Relaxed point defects in LiCuI2 (I-42d)

Each is one defect in a periodic cell, named by the atoms that it adds and removes. Nearby atoms may have rearranged, and its site needn't be the most stable one. Unless it was free, the lattice is the bulk crystal's, which may come from another functional.

Te in place of one I atom (Cu24I47Li24Te, charge -1), relaxed in r2SCAN:
96
Lattice="-9.3562 -9.3562 -6.1517 9.3562 -9.3562 -6.1517 6.2375 -6.2375 12.3033" pbc="T T T"
Li 0.056 -18.657 -12.26
Te 1.592 -17.146 -10.767
Li 0.054 -15.651 -9.265
I 1.587 -20.173 -7.658
I -4.679 -13.912 -7.684
I 1.556 -13.89 -7.681
Li 3.123 -15.613 -6.198
Cu 0.005 -12.472 -6.154
Li 3.122 -21.829 -6.143
Li -3.117 -15.585 -6.149
Cu 6.236 -12.476 -6.146
Cu -6.225 -12.449 -6.139
Li -3.175 -9.35 -6.144
Li 3.13 -9.357 -6.146
I 4.812 -20.278 -4.608
I 1.447 -17.162 -4.613
I -1.433 -14.032 -4.603
I 4.781 -14.042 -4.619
I -4.784 -10.937 -4.585
I 1.444 -10.91 -4.606
I 7.66 -10.927 -4.617
I -1.446 -7.797 -4.612
I 4.8 -7.79 -4.611
Cu -6.352 -9.228 -3.185
Li 3.128 -18.719 -3.08
Cu 0.013 -15.6 -3.084
Cu 6.238 -15.592 -3.082
Li -3.118 -12.465 -3.079
Li 3.124 -12.475 -3.082
Li 9.372 -12.43 -3.066
Cu -0.001 -9.353 -3.076
Cu 6.251 -9.354 -3.07
Li -3.17 -6.239 -3.08
Li 3.13 -6.23 -3.076
I 4.661 -23.272 -1.569
I -1.549 -17.039 -1.539
I 4.684 -17.035 -1.534
I 1.568 -14.152 -1.54
I 7.801 -14.151 -1.546
I -1.543 -10.802 -1.526
I 4.675 -10.803 -1.537
I -4.662 -7.945 -1.533
I 1.562 -7.906 -1.541
I 7.771 -7.92 -1.499
I -1.565 -4.564 -1.544
Cu 3.145 -21.831 -0.002
Li 6.256 -18.756 -0.011
Li 0.009 -18.714 0.007
Cu -3.105 -15.596 0.007
Cu 3.123 -15.598 0.006
Cu 9.349 -15.595 0.003
Li 0.007 -12.48 0.01
Li 6.247 -12.472 -0.003
Cu 3.124 -9.352 -0.008
Cu 9.371 -9.371 -0.021
Cu -3.119 -9.349 0.002
Li 0.001 -6.223 0
I 4.548 -20.264 1.547
I 7.91 -17.153 1.535
I 1.67 -17.141 1.545
I -1.671 -14.039 1.544
I 4.575 -14.033 1.529
I 10.792 -14.043 1.546
I 1.693 -10.91 1.531
I 7.918 -10.916 1.543
I -1.663 -7.788 1.537
I 4.557 -7.793 1.541
I 1.68 -4.671 1.541
Cu 3.12 -18.712 3.075
Cu 9.366 -18.732 3.062
Li 0.008 -15.576 3.128
Li 6.236 -15.602 3.077
Li 12.476 -15.602 3.08
Cu -3.1 -12.468 3.102
Cu 3.119 -12.485 3.079
Cu 9.356 -12.474 3.082
Li 0.005 -9.352 3.071
Li 6.247 -9.355 3.07
Cu 3.117 -6.226 3.078
I 4.668 -17.26 4.626
I 10.91 -17.273 4.618
I 1.57 -13.877 4.614
I 7.799 -13.922 4.62
I -1.524 -11.01 4.581
I 4.691 -11.027 4.603
I 10.916 -11.033 4.618
I 1.562 -7.672 4.616
I 4.692 -4.8 4.62
Cu 6.232 -12.479 6.151
Li 3.118 -9.36 6.156
Cu -0.124 -12.581 6.267
I 1.454 -10.891 7.66
I 7.679 -10.922 7.681
I 4.805 -7.799 7.685
Cu 6.242 -9.359 9.233
I 7.796 -7.937 10.756

Te in place of one I atom (Cu24I47Li24Te, atomic moments summing to 0.8 μB), loosely relaxed in r2SCAN:
96
Lattice="-9.3562 -9.3562 -6.1517 9.3562 -9.3562 -6.1517 6.2375 -6.2375 12.3033" pbc="T T T"
Te 1.69 -17.245 -10.845
Li 0.071 -15.649 -9.217
I -4.671 -13.907 -7.682
I 1.565 -13.902 -7.686
I 1.587 -20.174 -7.643
Li -3.106 -15.599 -6.156
Li 3.119 -15.595 -6.151
Cu 0.001 -12.472 -6.152
Cu 6.232 -12.485 -6.148
Li 3.126 -9.358 -6.148
I 4.816 -20.273 -4.6
I 1.438 -17.153 -4.604
I -1.441 -14.026 -4.61
I 4.792 -14.042 -4.606
I -4.858 -10.882 -4.601
I 1.439 -10.915 -4.611
I 7.66 -10.932 -4.61
I -1.448 -7.797 -4.613
I 4.804 -7.792 -4.61
Li 3.124 -18.714 -3.068
Cu 0 -15.588 -3.076
Cu 6.242 -15.592 -3.073
Li -3.134 -12.454 -3.084
Li 3.121 -12.475 -3.077
Li 9.363 -12.452 -3.064
Cu -0.001 -9.354 -3.08
Cu 6.237 -9.363 -3.074
Cu -6.337 -9.243 -3.123
Li -3.144 -6.23 -3.083
Li 3.122 -6.234 -3.077
I 4.664 -23.265 -1.561
I -1.552 -17.033 -1.54
I 4.689 -17.036 -1.528
I 1.566 -14.153 -1.537
I 7.803 -14.156 -1.536
I -1.553 -10.795 -1.538
I 4.674 -10.799 -1.533
I -4.662 -7.926 -1.512
I 1.557 -7.913 -1.545
I 7.807 -7.935 -1.533
I -1.562 -4.559 -1.543
Cu 3.135 -21.832 0.002
Li 0.004 -18.711 0.004
Li 6.248 -18.741 0.002
Cu -3.108 -15.596 0
Cu 3.121 -15.599 0.001
Cu 9.357 -15.597 0.003
Li 0.002 -12.477 -0.003
Li 6.244 -12.473 -0.001
Cu -3.099 -9.362 0.019
Cu 9.364 -9.367 0.009
Cu 3.124 -9.346 -0.011
Li 0.003 -6.228 -0.002
Cu 3.117 -3.115 -0.008
I 1.691 -17.156 1.547
I 7.912 -17.153 1.535
I -1.673 -14.037 1.537
I 4.556 -14.037 1.542
I 10.789 -14.043 1.549
I 1.687 -10.908 1.525
I -1.664 -7.788 1.544
I 4.556 -7.791 1.533
I 1.684 -4.671 1.544
I 4.579 -20.302 1.563
I 7.916 -10.918 1.55
Cu 3.137 -18.729 3.067
Cu 9.364 -18.717 3.064
Li 0.004 -15.59 3.092
Li 6.239 -15.6 3.081
Li 12.475 -15.601 3.077
Cu -3.101 -12.478 3.087
Cu 3.131 -12.458 3.065
Cu 9.359 -12.476 3.089
Li 0.022 -9.338 3.066
Li 6.244 -9.345 3.072
Cu 3.125 -6.23 3.078
I 4.664 -17.27 4.624
I 10.916 -17.279 4.615
I 1.556 -13.865 4.613
I 7.796 -13.919 4.621
I -1.525 -11.018 4.584
I 4.69 -11.024 4.61
I 10.92 -11.033 4.625
I 1.568 -7.667 4.615
I 4.695 -4.798 4.614
Li 15.567 -15.597 6.146
Li 3.092 -15.58 6.156
Cu -0.116 -12.599 6.222
Cu 6.233 -12.48 6.15
Li 3.119 -9.352 6.153
Li 3.141 -3.141 6.183
I 1.439 -10.904 7.662
I 7.674 -10.922 7.683
I 4.803 -7.793 7.684
Cu 6.234 -9.363 9.22
I 7.793 -7.932 10.756
